Relaxed point defects in Ta3B2 (P4/mbm)

Each is one defect in a periodic cell, named by the atoms that it adds and removes. Nearby atoms may have rearranged, and its site needn't be the most stable one. Unless it was free, the lattice is the bulk crystal's, which may come from another functional.

One interstitial H atom (B32HTa48), relaxed in LDA with the lattice free:
81
Lattice="-6.1143 -6.1137 -6.5083 -6.1148 6.1142 -6.5083 6.1143 6.1137 -6.5083" pbc="T T T"
B -6.773 3.714 -16.278
B -3.715 5.452 -16.278
Ta -6.113 6.112 -16.278
Ta -7.199 1.966 -14.652
Ta -5.025 4.137 -14.654
Ta -1.97 5.026 -14.651
Ta -4.137 7.202 -14.656
B -8.508 0.656 -13.019
B -2.397 0.655 -13.02
B -5.451 2.389 -13.028
Ta -9.174 3.053 -13.022
Ta -3.054 3.052 -13.022
B -6.778 3.699 -13.042
B -0.66 3.717 -13.02
B -3.716 5.45 -13.026
B -2.397 6.771 -13.023
Ta -3.057 9.168 -13.02
B -0.659 9.828 -13.019
Ta -8.082 -1.089 -11.395
Ta -1.97 -1.089 -11.395
Ta -10.259 1.084 -11.395
Ta -4.142 1.082 -11.395
Ta -7.197 1.972 -11.395
Ta -1.086 1.967 -11.395
Ta -5.01 4.11 -11.395
Ta 1.082 4.14 -11.395
Ta -1.973 5.027 -11.395
H -6.295 5.491 -11.395
Ta -4.138 7.201 -11.395
Ta -1.087 8.08 -11.395
Ta 1.087 10.255 -11.395
B -6.775 -2.4 -9.768
B -3.718 -0.663 -9.769
Ta -6.113 -0.004 -9.768
B -8.508 0.656 -9.77
B -2.397 0.655 -9.769
B -5.451 2.389 -9.761
B 0.659 2.396 -9.77
Ta -9.174 3.053 -9.768
Ta -3.054 3.052 -9.767
B -0.66 3.717 -9.769
B 2.395 5.448 -9.766
B -3.716 5.45 -9.763
Ta 0 6.111 -9.768
B -2.397 6.771 -9.767
B 0.66 8.506 -9.77
Ta -3.057 9.168 -9.77
B -6.778 3.699 -9.748
Ta -7.204 -4.139 -8.134
Ta -5.028 -1.973 -8.14
Ta -1.974 -1.091 -8.144
Ta -4.143 1.082 -8.14
Ta -7.199 1.966 -8.137
Ta -1.089 1.975 -8.147
Ta -5.025 4.137 -8.135
Ta 1.086 4.14 -8.141
Ta -1.97 5.026 -8.138
Ta 4.14 5.023 -8.137
Ta -4.137 7.202 -8.133
Ta 1.971 7.195 -8.141
Ta 0.005 0.011 -6.573
B -5.455 -3.717 -6.511
B -3.72 -0.665 -6.515
Ta -6.114 -0.003 -6.513
B -2.398 0.658 -6.519
B -5.454 2.393 -6.511
B 0.661 2.397 -6.518
Ta -3.058 3.055 -6.512
B -0.661 3.713 -6.513
B -3.715 5.452 -6.511
B 2.396 5.45 -6.512
Ta -6.113 6.112 -6.511
Ta 0.001 6.11 -6.513
Ta -2.001 -1.095 -4.886
Ta -4.142 1.082 -4.886
Ta -1.09 1.973 -4.886
Ta 1.085 4.137 -4.886
B -2.398 0.658 -3.254
B 0.661 2.397 -3.255
Ta -3.058 3.055 -3.261
Ta 0.005 0.011 -3.2
